Relaxed point defects in Ba3Ga4O9 (P-1)

Each is one defect in a periodic cell, named by the atoms that it adds and removes. Nearby atoms may have rearranged, and its site needn't be the most stable one. Unless it was free, the lattice is the bulk crystal's, which may come from another functional.

One interstitial Ga atom (Ba18Ga25O54, charge +2, atomic moments summing to 0.5 μB), loosely relaxed in r2SCAN:
97
Lattice="-9.3539 -7.9645 -0.0054 0.4341 -7.918 9.565 -1.9652 8.0003 9.5777" pbc="T T T"
Ba -8.623 -7.409 1.156
Ga -2.776 -1.382 1.82
O -1.753 -2.924 2.102
O -6.269 -6.433 2.339
Ga -2.868 -4.316 2.553
O -8.993 -5.937 3.443
O -4.36 -3.616 3.391
O -8.346 -8.999 3.556
O -3.225 -0.818 3.56
Ga -7.197 -7.49 3.733
Ga -4.638 -1.922 4.138
Ba -3.194 1.786 4.487
Ba -4.96 -5.682 4.705
Ba -1.148 -1.68 5.091
Ga -9.019 -5.929 5.301
Ga -1.847 -5.749 5.414
O -7.313 -6.751 5.469
O -1.02 0.919 5.932
O -7.314 -10.493 6.025
O -3.142 -7.022 6.011
O -9.044 -4.243 6.049
O -4.536 -2.11 5.969
O -2.221 -4.028 6.065
O -5.115 1.667 6.142
Ga -1.24 4.356 6.933
Ga -3.7 -3.402 6.997
O -4.79 -4.9 7.283
O -2.451 3.026 7.327
Ga -3.821 -6.457 7.69
O -7.374 -1.9 7.717
O -0.569 -1.747 7.657
Ga -1.538 1.446 7.682
Ba -7.631 -8.451 7.75
Ba -5.287 -0.369 7.862
Ba -0.25 -4.325 8.034
Ba -7.262 -4.431 8.123
Ba -4.997 3.469 8.118
O -9.777 0.037 8.299
O -5.749 -10.434 8.504
O -4.978 -7.651 8.462
O -9.238 -6.309 8.494
O -10.052 -2.907 8.548
O -2.262 -6.098 8.556
O -3.397 -2.546 8.597
O -2.68 0.329 8.606
Ga -4.221 -9.359 8.689
Ga -8.824 -1.522 8.718
Ga -1.929 -1.38 8.78
O -7.146 1.507 8.842
Ga -9 -6.495 10.337
O -1.304 -8.11 10.44
Ga -2.046 -6.38 10.365
O -3.944 -9.563 10.513
O -8.202 -8.177 10.544
O -7.579 -5.274 10.589
O -0.539 -5.273 10.555
O -1.567 -1.657 10.576
O -8.641 -1.504 10.58
Ga -6.791 1.4 10.655
O -5.545 2.789 10.681
O -5.862 -0.19 10.896
Ba -10.634 -3.512 10.969
Ba -5.872 -11.371 11.053
Ba -3.62 -3.381 11.159
Ba -5.621 -7.428 11.334
Ga -9.291 -9.391 11.415
O -10.412 -6.06 11.381
O -3.421 -5.973 11.452
Ba -3.233 0.437 11.482
Ga -7.091 -1.38 11.564
O -8.36 -10.973 11.718
O -6.153 -2.927 11.94
Ga -9.434 -12.409 12.143
Ga -7.231 -4.396 12.184
O -8.842 -3.795 12.937
O -5.834 -9.407 13.042
O -9.806 -8.851 13.139
O -1.561 -3.864 13.092
O -6.473 -5.723 13.201
O -3.419 -1.583 13.206
O -4.121 2.325 13.168
O -7.676 -0.876 13.372
Ga -1.764 -2.108 13.744
Ga -9.008 -2.202 13.823
Ba -9.642 -6.233 13.947
Ba -7.715 -9.631 14.711
Ba -5.449 -1.715 14.679
Ga -6.291 -5.766 15.029
O -7.623 -6.97 15.584
O -1.499 -2.138 15.568
O -2.188 1.78 15.593
O -6.593 -4.035 15.716
Ga -8.108 -3.531 16.638
Ba -2.658 -0.326 17.103
O -4.788 -1.859 17.23
Ga -8.181 -6.552 17.305
O -9.064 -4.941 17.335

O in place of one Ba atom (Ba17Ga24O55, charge -2), loosely relaxed in r2SCAN:
96
Lattice="-9.3539 -7.9645 -0.0054 0.4341 -7.918 9.565 -1.9652 8.0003 9.5777" pbc="T T T"
O -6.205 -6.071 1.512
Ba -8.347 -7.554 1.864
Ga -2.709 -1.41 1.866
O -1.813 -3.012 1.952
Ga -2.837 -4.407 2.621
O -4.358 -3.74 3.355
O -8.635 -9.65 3.481
O -9.292 -5.846 3.624
O -3.166 -0.925 3.624
Ga -4.574 -2.083 4.158
Ba -3.087 1.765 4.498
Ba -1.113 -1.734 5.209
Ga -8.953 -5.876 5.433
Ga -1.925 -5.753 5.454
O -6.96 -10.21 5.964
O -3.238 -6.944 6.007
O -9.24 -4.091 6.034
O -4.46 -2.184 5.988
O -1.004 0.9 6.025
O -5.014 1.643 6.106
O -7.404 -6.372 6.163
O -2.133 -4.042 6.207
Ga -1.383 4.432 6.962
Ga -3.667 -3.467 7.051
O -2.456 3.001 7.4
Ba -7.568 -8.354 7.737
Ga -3.857 -6.447 7.683
O -4.71 -4.823 7.687
O -7.449 -1.914 7.703
Ga -1.518 1.443 7.74
O -0.444 -1.829 7.782
Ba -5.252 -0.434 7.759
Ba -7.252 -4.521 8.023
Ba -0.168 -4.443 8.134
Ba -4.913 3.565 8.057
O -9.726 0.137 8.392
O -5.665 -10.518 8.549
O -4.987 -7.658 8.512
O -6.811 1.62 8.538
O -2.255 -6.263 8.622
O -10.314 -2.71 8.555
O -3.322 -2.498 8.604
O -2.65 0.293 8.63
Ga -4.215 -9.343 8.745
O -9.296 -6.297 8.659
Ga -8.903 -1.492 8.698
Ga -1.845 -1.39 8.828
O -6.646 -13.554 9.916
Ga -6.528 1.442 10.335
Ga -1.983 -6.421 10.436
Ga -8.955 -6.518 10.465
O -8.632 -1.634 10.527
O -3.903 -9.491 10.566
O -1.151 -8.092 10.64
O -7.491 -5.371 10.626
O -0.622 -5.162 10.639
O -8.18 -8.212 10.701
O -1.566 -1.604 10.652
O -5.871 -0.246 10.667
O -5.131 2.581 10.661
Ba -10.627 -3.524 11.087
Ba -3.609 -3.431 11.102
Ba -5.924 -11.317 11.168
Ba -5.574 -7.43 11.393
Ga -7.043 -1.455 11.437
O -10.341 -6.108 11.54
O -3.384 -6.032 11.512
Ba -3.228 0.518 11.474
Ga -9.342 -9.347 11.571
O -6.102 -3.027 11.689
O -8.418 -10.913 11.955
Ga -7.163 -4.438 12.204
Ga -9.552 -12.339 12.251
O -8.706 -3.852 13.029
O -1.735 -3.759 13.092
O -3.562 -1.483 13.139
O -7.616 -0.977 13.127
O -5.759 -9.39 13.161
O -6.339 -5.715 13.243
O -3.72 2.493 13.207
O -9.911 -8.824 13.291
Ga -8.963 -2.111 13.703
Ga -1.959 -2.036 13.796
Ba -9.68 -6.138 14.164
Ba -7.721 -9.607 14.738
Ba -5.562 -1.416 14.718
Ga -6.237 -5.783 15.092
O -1.906 -2.194 15.623
O -7.577 -6.954 15.666
O -6.429 -3.997 15.704
O -2.288 1.694 15.719
Ga -7.98 -3.443 16.547
O -9.065 -4.888 16.867
O -4.777 -1.77 17.276
Ba -2.566 -0.336 17.362
Ga -8.149 -6.394 17.489

O in place of one Ba atom (Ba17Ga24O55, charge -4), loosely relaxed in r2SCAN:
96
Lattice="-9.3539 -7.9645 -0.0054 0.4341 -7.918 9.565 -1.9652 8.0003 9.5777" pbc="T T T"
Ga -2.679 -1.482 1.667
Ba -8.337 -7.527 1.762
O -6.089 -6.352 1.973
Ga -2.822 -4.38 2.419
O -8.651 -9.685 3.248
O -4.154 -3.677 3.412
O -2.931 -1.062 3.423
O -9.201 -5.835 3.593
Ba -5.545 -5.699 4.402
Ga -4.459 -2.058 4.366
Ba -3.295 1.393 4.36
Ba -7.882 -1.882 4.954
Ba -1.07 -1.817 5.186
Ga -1.989 -5.72 5.346
Ga -9.085 -5.863 5.427
O -5.537 -3.24 5.736
O -7.28 -10.332 5.839
O -3.443 -6.845 5.803
O -7.455 -6.379 6.037
O -3.552 -1.594 5.983
O -1.116 0.962 5.999
O -9.3 -4.103 6.058
O -5.051 1.804 6.141
O -2.269 -4.102 6.206
Ga -3.898 -3.327 6.853
Ga -1.459 4.447 6.936
Ga -3.854 -6.436 7.625
O -7.567 -1.781 7.591
Ba -5.307 -0.424 7.586
O -2.457 3.074 7.65
Ba -7.635 -8.415 7.725
Ga -1.583 1.452 7.748
O -4.678 -4.831 7.766
O -0.52 -1.855 7.788
Ba -7.19 -4.395 7.925
Ba -0.266 -4.463 8.033
Ba -5.01 3.589 8.14
O -5.768 -10.423 8.292
O -5.036 -7.673 8.318
O -10.423 -2.498 8.432
O -2.218 -6.372 8.493
Ga -4.285 -9.367 8.617
O -9.285 -6.308 8.557
O -3.525 -2.499 8.576
O -2.697 0.294 8.634
O -7.006 1.708 8.565
Ga -2.005 -1.451 8.738
Ga -8.95 -1.38 8.656
Ga -1.952 -6.518 10.322
O -3.878 -9.408 10.395
O -1.083 -8.163 10.447
Ga -8.986 -6.523 10.37
Ga -6.721 1.454 10.39
O -7.534 -5.358 10.532
O -8.651 -1.667 10.463
O -5.924 -0.27 10.519
O -8.255 -8.216 10.65
O -0.561 -5.269 10.562
O -1.627 -1.695 10.566
O -5.17 2.454 10.608
Ba -10.64 -3.543 10.896
Ba -3.68 -3.542 11
O -3.821 4.87 11.036
Ba -5.601 -7.626 11.294
O -10.407 -6.132 11.409
O -3.385 -6.145 11.352
Ga -7.073 -1.402 11.393
Ba -3.314 0.464 11.354
Ga -9.39 -9.422 11.476
O -6.143 -2.991 11.644
O -8.441 -10.934 11.935
Ga -7.163 -4.445 12.105
Ga -9.537 -12.384 12.177
O -8.728 -3.933 12.949
O -1.768 -3.892 13.005
O -3.57 -1.566 13.015
O -6.171 -5.646 13.089
O -3.708 2.538 13.096
O -9.951 -8.892 13.218
O -7.625 -1.037 13.155
O -5.358 -8.768 13.541
Ga -9.039 -2.183 13.583
Ga -1.971 -2.151 13.678
Ba -9.796 -6.237 13.995
Ba -5.486 -1.607 14.639
Ga -6.216 -5.737 14.93
O -7.583 -6.938 15.455
O -6.57 -3.98 15.546
O -2.063 -2.315 15.512
O -2.381 1.622 15.592
Ga -8.116 -3.447 16.407
O -9.128 -4.925 16.831
Ga -8.136 -6.44 17.192
O -4.812 -1.771 17.153
Ba -2.566 -0.409 17.281
O -9.294 -7.604 18.038

O in place of one Ba atom (Ba17Ga24O55, charge -3, atomic moments summing to 0.8 μB), loosely relaxed in r2SCAN:
96
Lattice="-9.3539 -7.9645 -0.0054 0.4341 -7.918 9.565 -1.9652 8.0003 9.5777" pbc="T T T"
Ba -8.349 -7.508 1.744
Ga -2.677 -1.457 1.662
O -6.081 -6.398 1.962
Ga -2.866 -4.389 2.454
O -8.64 -9.639 3.295
O -2.965 -0.995 3.419
O -4.209 -3.722 3.49
O -9.203 -5.82 3.592
Ga -4.454 -2.007 4.197
Ba -5.524 -5.865 4.371
Ba -3.238 1.537 4.355
Ba -7.99 -1.824 4.953
Ba -1.073 -1.794 5.16
Ga -9.068 -5.855 5.423
Ga -1.978 -5.758 5.357
O -3.414 -6.904 5.818
O -7.258 -10.321 5.852
O -5.445 -2.995 5.927
O -3.669 -1.679 5.921
O -7.426 -6.347 6.032
O -1.086 0.939 5.982
O -9.282 -4.102 6.072
O -5.053 1.743 6.107
O -2.228 -4.11 6.187
Ga -3.811 -3.416 6.922
Ga -1.452 4.446 6.94
Ga -3.851 -6.495 7.627
O -4.723 -4.902 7.643
O -7.597 -1.808 7.6
Ba -5.348 -0.455 7.615
O -2.477 3.047 7.56
Ba -7.626 -8.415 7.733
Ga -1.585 1.443 7.723
O -0.521 -1.853 7.751
Ba -0.23 -4.464 8.035
Ba -7.237 -4.407 7.979
Ba -5.014 3.552 8.106
O -5.773 -10.45 8.304
O -5.027 -7.705 8.355
O -9.299 -6.296 8.549
O -2.224 -6.338 8.493
O -10.439 -2.527 8.461
O -7.004 1.675 8.544
Ga -4.286 -9.412 8.643
O -3.472 -2.543 8.567
O -2.706 0.272 8.588
Ga -8.968 -1.397 8.676
Ga -1.975 -1.449 8.745
Ga -1.95 -6.489 10.32
O -3.886 -9.444 10.426
O -1.095 -8.147 10.439
Ga -9.004 -6.501 10.366
Ga -6.717 1.447 10.368
O -7.554 -5.327 10.529
O -8.654 -1.655 10.485
O -5.909 -0.272 10.511
O -8.259 -8.187 10.63
O -0.545 -5.262 10.563
O -1.618 -1.671 10.566
O -5.201 2.496 10.6
Ba -10.646 -3.517 10.939
Ba -3.667 -3.506 11.035
O -3.816 4.893 11.18
Ba -5.608 -7.595 11.267
Ba -3.319 0.479 11.345
O -10.421 -6.106 11.408
O -3.38 -6.111 11.352
Ga -7.072 -1.38 11.406
Ga -9.376 -9.396 11.47
O -6.141 -2.97 11.667
O -8.436 -10.909 11.934
Ga -7.17 -4.423 12.107
Ga -9.522 -12.362 12.169
O -8.728 -3.896 12.955
O -1.752 -3.867 13.007
O -3.556 -1.551 13.019
O -6.192 -5.647 13.078
O -3.782 2.484 13.104
O -9.938 -8.862 13.211
O -7.603 -0.992 13.179
O -5.457 -8.869 13.45
Ga -9.016 -2.15 13.602
Ga -1.953 -2.12 13.679
Ba -9.781 -6.21 13.991
Ba -5.467 -1.649 14.653
Ga -6.22 -5.763 14.916
O -7.579 -6.977 15.441
O -2.025 -2.291 15.512
O -6.556 -4.011 15.554
O -2.36 1.62 15.594
Ga -8.104 -3.46 16.406
O -9.115 -4.949 16.796
Ga -8.138 -6.469 17.174
O -4.808 -1.799 17.18
Ba -2.572 -0.408 17.279
O -9.302 -7.62 18.028

O in place of one Ba atom (Ba17Ga24O55, charge +1, atomic moments summing to 0.9 μB), loosely relaxed in r2SCAN:
96
Lattice="-9.3539 -7.9645 -0.0054 0.4341 -7.918 9.565 -1.9652 8.0003 9.5777" pbc="T T T"
Ba -8.452 -7.685 1.85
Ga -2.753 -1.432 1.828
O -1.831 -3.018 1.887
O -6.108 -6.164 1.992
Ga -2.809 -4.41 2.61
O -4.337 -3.729 3.318
O -8.634 -9.701 3.488
O -5.831 -6.201 3.534
O -9.315 -5.87 3.54
O -3.199 -0.933 3.598
O -6.557 -5.366 4.126
Ga -4.614 -2.09 4.129
Ba -3.282 1.689 4.463
Ba -1.161 -1.813 5.164
Ga -9.386 -5.663 5.301
Ga -1.986 -5.749 5.428
O -3.31 -6.943 5.938
O -7.071 -10.276 6.007
O -4.603 -2.155 5.972
O -0.8 0.855 6.063
O -9.015 -4.147 6.177
O -2.249 -4.047 6.183
O -5.074 1.649 6.243
Ga -3.796 -3.469 7.002
Ga -1.282 4.464 7.002
O -2.355 2.98 7.21
O -4.876 -4.855 7.549
Ga -3.927 -6.442 7.62
O -7.528 -1.775 7.73
O -0.513 -1.823 7.744
Ba -7.647 -8.475 7.819
Ba -5.279 -0.409 7.835
Ga -1.455 1.446 7.766
Ba -0.278 -4.44 8.066
Ba -4.898 3.548 8.127
O -5.06 -7.681 8.405
Ba -7.224 -4.269 8.376
O -5.736 -10.478 8.56
O -2.35 -6.254 8.581
O -9.189 -6.231 8.595
O -10.294 -2.724 8.615
O -3.432 -2.511 8.575
O -9.762 0.258 8.587
O -2.62 0.308 8.593
Ga -4.241 -9.341 8.699
Ga -8.964 -1.414 8.766
Ga -1.926 -1.431 8.793
O -7.07 1.738 8.771
Ga -8.953 -6.559 10.428
Ga -2.017 -6.458 10.379
O -3.944 -9.482 10.522
O -8.198 -8.274 10.539
Ga -6.547 1.406 10.49
O -1.193 -8.129 10.577
O -0.567 -5.28 10.552
O -8.671 -1.655 10.572
O -1.595 -1.687 10.603
O -7.487 -5.459 10.723
O -5.897 -0.289 10.704
O -5.124 2.526 10.69
Ba -5.896 -11.321 11.128
Ba -10.649 -3.584 11.128
Ba -3.617 -3.431 11.143
Ba -5.581 -7.44 11.341
O -10.376 -6.17 11.447
Ga -9.334 -9.401 11.455
O -3.376 -6.028 11.486
O -6.152 -3.081 11.54
Ga -7.077 -1.488 11.471
Ba -3.24 0.458 11.511
O -8.409 -10.98 11.801
Ga -9.581 -12.355 12.108
Ga -7.122 -4.472 12.26
O -5.787 -9.428 13.049
O -8.684 -3.944 13.088
O -9.841 -8.851 13.17
O -1.646 -3.839 13.16
O -3.495 -1.554 13.21
O -7.618 -1.076 13.188
O -3.658 2.524 13.196
O -6.082 -5.62 13.265
Ga -8.981 -2.204 13.744
Ga -1.848 -2.061 13.774
Ba -9.798 -6.21 14.075
Ba -7.68 -9.602 14.7
Ba -5.542 -1.454 14.726
Ga -6.231 -5.729 15.102
O -7.609 -6.925 15.601
O -1.524 -2.073 15.586
O -2.344 1.701 15.704
O -6.477 -3.997 15.773
Ga -8.037 -3.468 16.596
O -9.092 -4.893 17.081
Ga -8.175 -6.465 17.338
O -4.783 -1.809 17.267
Ba -2.613 -0.333 17.318

O in place of one Ga atom (Ba18Ga23O55, charge +1), loosely relaxed in r2SCAN:
96
Lattice="-9.3539 -7.9645 -0.0054 0.4341 -7.918 9.565 -1.9652 8.0003 9.5777" pbc="T T T"
Ba -8.37 -7.533 1.789
O -6.131 -6.123 1.876
Ga -2.819 -1.343 1.936
O -1.935 -2.931 2.319
Ga -2.923 -4.449 2.659
O -8.593 -9.538 3.504
O -4.55 -4.15 3.487
O -3.225 -0.516 3.54
O -8.956 -5.664 3.603
O -5.873 -1.742 3.947
O -4.662 -2.178 4.339
Ba -5.558 -6.366 4.5
Ba -1.255 -1.638 5.009
Ga -9.011 -5.82 5.438
Ga -1.923 -5.849 5.391
O -4.63 -2.214 5.777
O -3.309 -7.014 5.931
O -1.071 1.009 5.936
O -6.863 -10.171 5.97
O -2.167 -4.076 6.015
O -7.433 -6.377 6.142
O -9.227 -4.083 6.14
O -5.083 1.594 6.101
Ga -3.664 -3.58 6.896
Ga -1.405 4.482 6.999
O -4.81 -4.934 7.292
O -2.51 3.068 7.385
O -0.54 -1.836 7.591
Ga -3.857 -6.508 7.66
O -7.559 -1.865 7.664
Ga -1.575 1.491 7.684
Ba -7.651 -8.405 7.777
Ba -5.365 -0.375 7.772
Ba -0.209 -4.43 8.018
Ba -7.301 -4.485 8.078
Ba -4.995 3.5 8.082
O -3.457 -2.48 8.352
O -4.981 -7.682 8.524
O -9.72 0.245 8.542
O -2.717 0.298 8.506
O -5.656 -10.58 8.557
O -9.332 -6.279 8.585
O -2.287 -6.159 8.566
O -10.423 -2.59 8.58
Ga -1.925 -1.388 8.647
O -6.994 1.671 8.611
Ga -4.222 -9.391 8.75
Ga -8.948 -1.45 8.757
Ga -8.978 -6.461 10.399
Ga -1.949 -6.41 10.383
Ga -6.665 1.467 10.429
O -1.558 -1.657 10.453
O -3.972 -9.566 10.589
O -8.178 -8.153 10.614
O -1.239 -8.136 10.552
O -7.486 -5.342 10.59
O -0.452 -5.292 10.595
O -8.626 -1.657 10.565
O -5.888 -0.225 10.616
O -5.229 2.658 10.629
Ba -3.611 -3.368 11.028
Ba -5.875 -11.47 11.08
Ba -10.732 -3.429 11.122
Ga -9.341 -9.347 11.397
Ba -5.508 -7.416 11.357
O -10.388 -6.03 11.438
O -3.38 -5.934 11.389
Ba -3.241 0.494 11.352
Ga -7.026 -1.421 11.451
O -8.342 -10.87 11.801
O -6.089 -2.993 11.755
Ga -9.435 -12.332 12.161
Ga -7.185 -4.413 12.172
O -8.724 -3.817 13.011
O -1.624 -3.749 12.975
O -9.895 -8.794 13.107
O -3.513 -1.54 13.054
O -3.837 2.324 13.142
O -6.346 -5.723 13.181
O -7.556 -0.921 13.18
Ga -8.945 -2.085 13.714
Ga -1.885 -2.028 13.681
Ba -9.744 -6.154 14.019
Ba -2.736 -6.011 14.045
Ba -7.908 -9.664 14.731
Ba -5.452 -1.705 14.672
Ga -6.264 -5.811 15.016
O -7.626 -7.017 15.541
O -1.689 -2.093 15.513
O -6.461 -4.064 15.677
O -2.295 1.655 15.678
Ga -7.983 -3.469 16.544
O -9.062 -4.903 16.955
Ga -8.158 -6.485 17.271
O -4.781 -1.802 17.27
Ba -2.561 -0.359 17.351

O in place of one Ga atom (Ba18Ga23O55, charge -1), loosely relaxed in r2SCAN:
96
Lattice="-9.3539 -7.9645 -0.0054 0.4341 -7.918 9.565 -1.9652 8.0003 9.5777" pbc="T T T"
Ga -2.666 -1.405 1.639
Ba -8.253 -7.603 1.877
O -6.112 -6.017 1.931
Ga -2.665 -4.336 2.502
O -8.673 -9.68 3.403
O -4.177 -3.721 3.352
O -3.052 -0.918 3.379
O -9.255 -5.845 3.546
Ga -4.436 -2.008 4.086
Ba -3.19 1.66 4.545
Ba -5.372 -5.991 4.578
Ba -8.094 -1.79 5.144
Ba -1.16 -1.81 5.168
Ga -1.84 -5.718 5.253
Ga -9.052 -5.896 5.388
O -3.93 -1.734 5.841
O -7.297 -10.458 5.99
O -7.469 -6.491 6.017
O -1.063 0.903 6.009
O -9.221 -4.141 6.066
O -2.21 -4.15 6.223
O -5.109 1.677 6.191
O -5.335 -4.199 6.487
Ga -3.783 -3.363 6.816
Ga -1.364 4.425 6.984
O -2.469 3.016 7.427
Ba -7.712 -8.412 7.708
O -7.517 -1.842 7.69
Ga -1.575 1.417 7.746
O -0.558 -1.826 7.758
Ba -5.292 -0.426 7.808
O -6.999 -12.773 7.901
Ba -7.258 -4.493 8.012
Ba -0.245 -4.393 8.047
Ba -4.925 3.561 8.196
O -5.68 -10.199 8.411
O -4.028 -6.309 8.351
O -4.976 -7.447 8.451
O -10.35 -2.628 8.545
O -3.437 -2.648 8.544
Ga -4.116 -9.181 8.602
O -9.313 -6.307 8.604
O -9.683 0.246 8.65
O -2.723 0.266 8.624
O -2.707 -6.768 8.68
O -6.909 1.661 8.728
Ga -8.91 -1.464 8.774
Ga -1.996 -1.455 8.786
O -3.911 -9.376 10.419
Ga -8.947 -6.552 10.402
O -1.087 -8.046 10.498
Ga -2.083 -6.485 10.498
O -0.799 -5.152 10.499
O -8.18 -8.262 10.581
O -7.481 -5.399 10.632
O -8.617 -1.743 10.582
O -1.633 -1.644 10.602
Ga -6.642 1.428 10.557
O -5.928 -0.292 10.752
O -5.096 2.451 10.759
Ba -5.86 -11.36 11.004
O -3.858 4.958 10.993
Ba -10.661 -3.594 11.069
Ba -3.63 -3.455 11.13
Ga -9.348 -9.417 11.428
Ba -5.622 -7.476 11.405
O -10.343 -6.208 11.471
O -3.456 -6.049 11.56
Ga -7.077 -1.482 11.553
Ba -3.309 0.526 11.616
O -8.421 -11.022 11.685
O -6.108 -3.031 11.877
Ga -9.573 -12.401 12.126
Ga -7.188 -4.478 12.227
O -8.744 -3.912 13.035
O -5.694 -9.515 13.106
O -1.687 -3.872 13.093
O -3.456 -1.632 13.075
O -3.258 2.99 13.129
O -9.803 -8.933 13.194
O -6.394 -5.774 13.279
O -7.705 -0.994 13.261
Ga -9.064 -2.199 13.737
Ga -1.849 -2.126 13.742
Ba -9.758 -6.191 14.021
O -5.003 0.973 14.441
Ba -5.432 -1.576 14.608
Ga -6.299 -5.738 15.12
O -1.756 -2.161 15.573
O -7.703 -6.876 15.682
O -2.283 1.713 15.733
O -6.549 -3.991 15.767
Ga -8.064 -3.404 16.622
O -4.724 -1.755 17.164
Ba -2.497 -0.369 17.315
Ga -8.118 -6.421 17.459

O in place of one Ga atom (Ba18Ga23O55, charge -3), loosely relaxed in r2SCAN:
96
Lattice="-9.3539 -7.9645 -0.0054 0.4341 -7.918 9.565 -1.9652 8.0003 9.5777" pbc="T T T"
Ga -2.713 -1.398 1.656
Ba -8.347 -7.565 1.816
O -6.158 -6.021 1.873
Ga -2.699 -4.329 2.473
O -8.64 -9.671 3.415
O -4.195 -3.784 3.387
O -3.039 -1.015 3.445
O -9.19 -5.898 3.722
Ga -4.451 -2.095 4.183
Ba -3.145 1.577 4.431
Ba -5.506 -6.086 4.498
Ga -1.835 -5.739 5.16
Ba -7.984 -1.94 5.199
Ba -1.088 -1.752 5.206
Ga -9.096 -5.924 5.559
O -6.007 -3.671 5.725
O -3.865 -1.793 5.926
O -7.09 -10.319 5.97
O -2.093 -4.128 6.11
O -1.164 0.928 6.14
O -7.503 -6.529 6.15
O -9.331 -4.18 6.231
O -4.952 1.694 6.205
O -5.067 -4.423 6.594
Ga -3.552 -3.358 6.887
Ga -1.481 4.382 7.131
Ba -7.691 -8.502 7.841
O -7.465 -1.904 7.807
O -0.593 -1.928 7.807
Ba -5.265 -0.402 7.807
O -2.477 3.007 7.847
Ga -1.612 1.385 7.911
Ba -7.223 -4.611 8.05
Ba -0.204 -4.535 8.016
Ba -4.991 3.718 8.226
O -5.681 -10.605 8.53
O -2.042 -6.198 8.511
O -9.648 0.231 8.534
O -3.414 -2.706 8.626
O -10.407 -2.565 8.596
Ga -4.402 -9.136 8.663
O -5.454 -7.662 8.72
O -9.303 -6.396 8.705
O -6.93 1.72 8.655
Ga -8.917 -1.48 8.786
O -2.716 0.176 8.769
Ga -1.947 -1.522 8.911
Ga -1.892 -6.398 10.284
O -3.948 -9.48 10.458
O -1.092 -8.099 10.534
Ga -8.945 -6.6 10.508
Ga -6.683 1.466 10.485
O -0.386 -5.272 10.65
O -8.675 -1.693 10.61
O -7.52 -5.393 10.685
O -1.58 -1.727 10.723
O -5.957 -0.253 10.663
O -5.135 2.463 10.727
O -8.193 -8.29 10.8
O -3.882 4.96 10.985
Ba -5.861 -11.305 11.139
Ba -10.694 -3.631 11.102
Ba -3.605 -3.524 11.184
Ba -5.53 -7.438 11.333
O -3.26 -6.076 11.449
Ga -7.084 -1.442 11.491
Ga -9.353 -9.441 11.65
O -10.35 -6.249 11.567
Ba -3.342 0.513 11.687
O -6.113 -2.992 11.766
O -8.355 -10.982 12.014
Ga -7.138 -4.445 12.235
Ga -9.472 -12.44 12.275
O -3.263 2.999 13.045
O -5.629 -9.426 13.147
O -8.687 -3.899 13.069
O -1.666 -3.93 13.134
O -3.482 -1.691 13.105
O -6.133 -5.635 13.227
O -7.663 -0.945 13.212
O -9.87 -8.995 13.412
Ga -9.007 -2.158 13.711
Ga -1.92 -2.221 13.861
Ba -9.629 -6.241 14.101
O -5.052 1.018 14.276
Ba -5.449 -1.556 14.639
Ga -6.127 -5.763 15.069
O -2.29 1.581 15.536
O -7.433 -7.048 15.576
O -6.452 -4.024 15.69
O -2.119 -2.429 15.679
Ga -8.007 -3.496 16.534
O -9.022 -5 16.878
O -4.954 -1.605 17.196
Ga -8.054 -6.519 17.281
Ba -2.664 -0.323 17.333

O in place of one Ga atom (Ba18Ga23O55, charge -5), loosely relaxed in r2SCAN:
96
Lattice="-9.3539 -7.9645 -0.0054 0.4341 -7.918 9.565 -1.9652 8.0003 9.5777" pbc="T T T"
O -3.799 -2.723 0.881
O -1.326 -0.068 1.144
Ga -2.726 -1.275 1.599
Ba -8.293 -7.447 1.864
O -6.059 -6.016 1.856
O -1.674 -2.697 2.347
Ga -2.864 -4.137 2.373
O -3.421 -0.715 3.31
O -4.332 -3.764 3.48
O -8.943 -5.574 3.626
O -8.53 -9.442 3.664
Ga -4.57 -1.994 4.063
Ba -5.406 -6.002 4.585
Ba -1.349 -1.721 4.958
O -3.175 -7.041 5.141
Ga -1.933 -5.706 5.213
Ga -9.014 -5.812 5.443
O -4.064 -1.835 5.831
O -1.083 1.004 5.923
O -5.075 1.498 5.979
O -6.651 -10.143 6.072
O -7.455 -6.411 6.127
O -9.263 -4.076 6.14
O -2.163 -4.042 6.08
O -5.215 -4.42 6.727
Ga -3.736 -3.431 6.826
Ga -1.433 4.51 7.009
O -2.554 3.086 7.336
O -0.616 -1.796 7.622
O -7.601 -1.821 7.651
Ba -5.318 -0.469 7.711
Ga -1.638 1.503 7.657
Ba -7.753 -8.4 7.78
Ba -7.317 -4.423 8.016
Ba -0.248 -4.441 8.01
Ba -5.106 3.543 8.098
O -2.077 -5.98 8.507
O -3.455 -2.559 8.494
O -9.766 0.254 8.512
O -2.765 0.322 8.511
O -5.144 -11.352 8.558
O -9.408 -6.232 8.567
O -10.369 -2.685 8.629
O -6.979 1.522 8.574
Ga -8.997 -1.428 8.742
Ga -2.004 -1.386 8.694
Ga -4.147 -9.592 8.959
O -5.828 -8.89 9.261
O -3.29 -8.101 9.921
Ga -2.088 -6.482 10.252
Ga -9.053 -6.374 10.385
Ga -6.628 1.499 10.411
O -1.635 -1.531 10.517
O -7.622 -5.178 10.554
O -0.511 -5.182 10.624
O -8.621 -1.596 10.555
O -5.873 -0.223 10.634
O -5.074 2.516 10.627
O -8.31 -8.041 10.653
Ba -5.927 -11.335 11.04
Ba -3.566 -3.364 11.056
Ba -10.69 -3.374 11.214
Ba -5.458 -7.471 11.321
Ga -9.414 -9.252 11.446
O -10.432 -5.966 11.463
O -3.32 -5.799 11.486
Ga -7.033 -1.377 11.468
Ba -3.331 0.622 11.567
O -8.453 -10.789 11.811
O -6.111 -2.966 11.779
Ga -9.493 -12.29 12.163
Ga -7.226 -4.378 12.18
O -3.588 2.808 13.008
O -5.827 -9.493 13.105
O -6.546 -5.811 13.102
O -8.719 -3.731 13.072
O -1.617 -3.742 13.136
O -3.506 -1.573 13.076
O -9.949 -8.742 13.182
O -7.589 -0.826 13.164
Ga -8.889 -2.007 13.826
Ga -1.903 -2.009 13.78
Ba -2.713 -6.142 13.948
Ba -9.721 -6.106 14.049
Ba -7.819 -9.685 14.612
Ba -5.499 -1.577 14.656
Ga -6.253 -5.904 14.913
O -6.423 -4.14 15.448
O -7.596 -7.1 15.512
O -2.32 1.703 15.539
O -1.73 -2.021 15.608
Ga -7.846 -3.592 16.512
O -9.057 -4.993 16.729
O -4.919 -1.814 17.127
Ga -8.151 -6.534 17.229
Ba -2.909 -0.166 17.349
